Relaxed point defects in SbP2AsIn4 (I-4)

Each is one defect in a periodic cell, named by the atoms that it adds and removes. Nearby atoms may have rearranged, and its site needn't be the most stable one. Unless it was free, the lattice is the bulk crystal's, which may come from another functional.

P in place of one In atom (As6In23P13Sb6, charge -6), loosely relaxed in r2SCAN+rVV10:
48
Lattice="3.0482 -9.1446 -6.0713 3.0482 9.1446 -6.0713 9.1446 -3.0482 6.0713" pbc="T T T"
As 5.987 -2.905 -9.214
P 9.457 -0.247 -8.705
In 4.704 1.771 -8.035
In 4.547 -4.556 -7.757
In 7.421 -1.339 -7.607
P 5.851 -6.126 -6.328
P 5.94 0.154 -6.172
P 6.114 6.043 -6.081
Sb 8.962 -3.129 -6.006
Sb 3.373 -8.769 -5.754
In 13.609 -4.397 -4.704
In 7.506 1.529 -4.667
In 4.668 -1.442 -4.646
In 10.759 -1.446 -4.593
In 7.226 -4.953 -4.505
In 4.645 4.723 -4.499
P 6.071 -7.728 -4.003
As 3.993 -6.922 -3.443
P 6.072 -3.048 -3.158
P 12.161 -2.977 -3.07
As 9.082 0.018 -3.082
P 6.089 3.058 -3.117
As 9.166 -6.054 -2.98
As 2.985 -0.091 -3.05
P 12.141 3.043 -2.988
In 4.023 -4.404 -2.196
In 4.392 1.729 -1.685
In 10.699 -4.428 -1.56
In 7.599 -1.673 -1.599
In 7.608 4.501 -1.589
In 10.543 1.68 -1.543
In 10.655 -10.61 -1.385
In 1.419 -1.597 -1.372
In 7.844 -7.705 -1.326
Sb 5.958 -5.919 -0.258
P 9.104 -3.066 -0.023
Sb 5.949 0.009 -0.032
Sb 12.126 -0.027 0.043
P 9.07 3.097 0.005
Sb 12.043 -6.221 0.108
P 9.345 -9.076 0.223
In 7.712 -4.676 1.509
In 10.455 -1.605 1.629
In 7.662 1.591 1.567
In 4.447 -1.742 1.659
In 10.795 -7.963 2.256
P 9.014 -0.007 3.035
As 6.223 -3.13 3.061

P in place of one In atom (As6In23P13Sb6, charge -1, atomic moments summing to 0.5 μB), loosely relaxed in r2SCAN+rVV10:
48
Lattice="3.0482 -9.1446 -6.0713 3.0482 9.1446 -6.0713 9.1446 -3.0482 6.0713" pbc="T T T"
As 5.996 -3.124 -9.088
In 7.445 -1.327 -7.763
In 4.631 1.455 -7.762
In 4.553 -4.832 -7.552
Sb 9.097 -2.973 -6.182
P 6.03 0.031 -6.124
P 6.059 6.066 -6.111
P 6.095 -6.254 -5.923
Sb 3.262 -8.904 -5.771
In 13.636 -4.581 -4.606
In 7.528 -4.617 -4.526
In 4.703 -1.474 -4.533
In 10.78 -1.453 -4.545
In 7.449 1.458 -4.537
In 4.662 4.644 -4.507
P 5.635 -6.982 -3.859
As 3.153 -6.247 -3.305
P 6.071 -9.056 -3.202
As 9.196 -6.083 -3.055
P 6.078 -3.068 -3.054
P 12.175 -3.053 -3.094
As 9.11 -0.01 -3.072
As 3.014 -0.072 -3.029
P 6.036 3.024 -3.038
P 12.122 3.095 -3.018
As 9.123 6.086 -3.033
In 4.383 -4.507 -1.686
In 7.697 -7.756 -1.609
In 10.656 -4.451 -1.582
In 7.689 -1.698 -1.593
In 4.486 1.564 -1.569
In 10.55 1.66 -1.589
In 7.64 4.425 -1.591
In 10.651 -10.67 -1.453
In 1.431 -1.581 -1.438
Sb 6.042 -6.096 -0.062
P 9.138 -9.146 -0.03
Sb 12.152 -6.141 0.04
P 9.153 -3.082 -0.026
Sb 6.156 -0.01 -0.006
Sb 12.171 -0.001 -0.042
P 9.123 3.063 -0.013
In 7.7 -4.517 1.526
In 4.456 -1.62 1.489
In 10.455 -7.705 1.645
In 10.552 -1.624 1.553
In 7.803 1.584 1.599
P 9.113 -0.091 3.043

P in place of one In atom (As6In23P13Sb6, charge -3, atomic moments summing to 0.5 μB), loosely relaxed in r2SCAN+rVV10:
48
Lattice="3.0482 -9.1446 -6.0713 3.0482 9.1446 -6.0713 9.1446 -3.0482 6.0713" pbc="T T T"
As 5.957 -3.123 -9.067
In 7.397 -1.288 -7.79
In 4.614 1.57 -7.804
In 4.521 -4.87 -7.554
Sb 9.072 -2.933 -6.185
P 5.973 0.066 -6.13
P 6.101 -6.243 -5.982
Sb 3.275 -8.878 -5.761
In 7.531 -4.617 -4.553
In 13.649 -4.555 -4.58
In 4.678 -1.475 -4.556
In 7.448 1.454 -4.563
In 10.792 -1.453 -4.541
In 4.661 4.696 -4.493
P 5.943 -7.006 -3.897
As 3.301 -6.38 -3.378
P 6.052 -9.08 -3.221
P 6.082 -3.061 -3.079
P 12.18 -3.04 -3.064
As 9.101 -0.007 -3.071
P 6.045 3.034 -3.069
As 9.201 -6.05 -3.039
As 2.985 -0.067 -3.042
P 12.106 3.096 -3.003
As 9.142 6.051 -3.039
In 4.394 -4.563 -1.748
In 7.722 -7.803 -1.648
In 10.704 -4.48 -1.551
In 7.669 -1.695 -1.59
In 4.467 1.599 -1.606
In 10.523 1.68 -1.569
In 7.609 4.446 -1.588
In 10.623 -10.677 -1.433
In 1.434 -1.584 -1.424
Sb 6.076 -6.118 -0.087
P 3.045 -3.098 -0.061
P 9.155 -9.13 0.003
P 9.16 -3.077 -0.036
Sb 6.118 0.002 -0.018
Sb 12.138 0.024 0.003
P 9.104 3.102 0.001
Sb 12.105 -6.213 0.113
In 7.719 -4.532 1.516
In 4.452 -1.623 1.531
In 10.502 -1.597 1.582
In 7.762 1.614 1.592
In 10.479 -7.829 1.832
P 9.022 -0.086 3.037

P in place of one In atom (As6In23P13Sb6, charge -5, atomic moments summing to 0.5 μB), loosely relaxed in r2SCAN+rVV10:
48
Lattice="3.0482 -9.1446 -6.0713 3.0482 9.1446 -6.0713 9.1446 -3.0482 6.0713" pbc="T T T"
As 6.014 -2.906 -9.217
P 9.388 -0.194 -8.714
In 4.781 1.681 -8.035
In 4.552 -4.547 -7.756
In 7.463 -1.421 -7.543
P 5.814 -6.129 -6.317
P 5.975 0.114 -6.154
Sb 8.963 -3.194 -5.938
Sb 3.286 -8.819 -5.833
In 13.592 -4.433 -4.693
In 4.666 -1.464 -4.621
In 10.761 -1.472 -4.586
In 7.502 1.505 -4.627
In 4.643 4.707 -4.527
In 7.168 -5.015 -4.431
P 6.019 -7.676 -4.036
As 3.913 -6.824 -3.562
P 6.041 -3.063 -3.109
P 12.172 -3.005 -3.056
As 2.996 -0.057 -3.072
As 9.099 0.014 -3.072
P 6.085 3.068 -3.113
As 9.178 -6.074 -2.97
P 12.16 3.081 -3.014
In 4.132 -4.511 -2.004
In 4.38 1.754 -1.671
In 7.587 -1.658 -1.596
In 10.573 1.694 -1.567
In 7.603 4.504 -1.575
In 10.677 -4.433 -1.531
In 10.643 -10.567 -1.445
In 1.449 -1.575 -1.427
In 7.846 -7.723 -1.332
Sb 6 -5.956 -0.178
P 3.047 -3.063 -0.022
P 9.1 -3.039 -0.025
Sb 5.946 0.037 -0.037
Sb 12.189 -0.032 -0.039
P 9.083 3.085 -0.015
Sb 12.048 -6.22 0.12
P 9.328 -9.099 0.209
In 7.715 -4.586 1.543
In 7.671 1.6 1.548
In 4.415 -1.665 1.645
In 10.493 -1.572 1.576
In 10.795 -7.965 2.194
P 9.047 0.016 2.997
As 6.162 -3.077 3.057
